Relaxed crystal structures

CaAlGe (P-6m2), relaxed in r2SCAN:
{"group": "P-6m2", "cell": {"a": 4.231, "c": 4.417}, "sites": [["Ca", "1a", 0, 0, 0], ["Al", "1d", "1/3", "2/3", 0.5], ["Ge", "1f", "2/3", "1/3", 0.5]]}

Ba2CaAl3Si3 (P-6m2), relaxed in r2SCAN:
{"group": "P-6m2", "cell": {"a": 4.274, "c": 14.674}, "sites": [["Ca", "1a", 0, 0, 0], ["Ba", "2g", 0, 0, 0.3218], ["Al", "2h", "1/3", "2/3", 0.1313], ["Si", "2i", "2/3", "1/3", 0.1554], ["Al", "1d", "1/3", "2/3", 0.5], ["Si", "1f", "2/3", "1/3", 0.5]]}

Sr2CaAl3Si3 (P-62m), relaxed in r2SCAN:
{"group": "P-62m", "cell": {"a": 7.331, "c": 4.666}, "sites": [["Ca", "1a", 0, 0, 0], ["Sr", "2c", "1/3", "2/3", 0], ["Al", "3g", 0.3308, 0, 0.5], ["Si", "3g", 0.6664, 0, 0.5]]}

Ba2CaAl3Si3 (P-62m), relaxed in r2SCAN:
{"group": "P-62m", "cell": {"a": 7.409, "c": 4.974}, "sites": [["Ca", "1a", 0, 0, 0], ["Ba", "2c", "1/3", "2/3", 0], ["Al", "3g", 0.3289, 0, 0.5], ["Si", "3g", 0.6664, 0, 0.5]]}

Ba2CaAl3Si3 (R32), relaxed in r2SCAN:
{"group": "R32", "cell": {"a": 7.404, "c": 14.977}, "sites": [["Ca", "3a", 0, 0, 0], ["Ba", "6c", 0, 0, 0.3342], ["Al", "9e", 0.3356, 0, 0.5], ["Si", "9e", 0.6669, 0, 0.5]]}

Ca2LaAl3Si3 (P-62m), relaxed in r2SCAN:
{"group": "P-62m", "cell": {"a": 7.29, "c": 4.424}, "sites": [["La", "1a", 0, 0, 0], ["Ca", "2c", "1/3", "2/3", 0], ["Al", "3g", 0.3372, 0, 0.5], ["Si", "3g", 0.6709, 0, 0.5]]}

Ba2CaAl3Si3 (P63/mcm), relaxed in r2SCAN:
{"group": "P6_3/mcm", "cell": {"a": 7.396, "c": 9.969}, "sites": [["Ca", "2b", 0, 0, 0], ["Ba", "4d", "1/3", "2/3", 0], ["Al", "6g", 0.3307, 0, 0.25], ["Si", "6g", 0.6679, 0, 0.25]]}

Ba2CaAl3Si3 (P-31m), relaxed in r2SCAN:
{"group": "P-31m", "cell": {"a": 7.382, "c": 9.963}, "sites": [["Ba", "1a", 0, 0, 0], ["Ca", "2c", "1/3", "2/3", 0], ["Ba", "1b", 0, 0, 0.5], ["Ba", "2d", "1/3", "2/3", 0.5], ["Al", "6k", 0.3341, 0, 0.2404], ["Si", "6k", 0.6649, 0, 0.234]]}

CaZnAl (P-6m2), relaxed in r2SCAN:
{"group": "P-6m2", "cell": {"a": 4.548, "c": 3.663}, "sites": [["Ca", "1a", 0, 0, 0], ["Al", "1d", "1/3", "2/3", 0.5], ["Zn", "1f", "2/3", "1/3", 0.5]]}

Ba2CaAl3Ge3 (P-31m), relaxed in r2SCAN:
{"group": "P-31m", "cell": {"a": 7.445, "c": 10.016}, "sites": [["Ba", "1a", 0, 0, 0], ["Ca", "2c", "1/3", "2/3", 0], ["Ba", "1b", 0, 0, 0.5], ["Ba", "2d", "1/3", "2/3", 0.5], ["Al", "6k", 0.3333, 0, 0.2463], ["Ge", "6k", 0.664, 0, 0.2278]]}

Ba2CaAl3Ge3 (P63/mmc), relaxed in r2SCAN:
{"group": "P6_3/mmc", "cell": {"a": 4.289, "c": 29.979}, "sites": [["Ca", "2a", 0, 0, 0], ["Ba", "4e", 0, 0, 0.1621], ["Al", "2c", "1/3", "2/3", 0.25], ["Ge", "2d", "2/3", "1/3", 0.25], ["Ge", "4f", "1/3", "2/3", 0.069], ["Al", "4f", "2/3", "1/3", 0.0796]]}
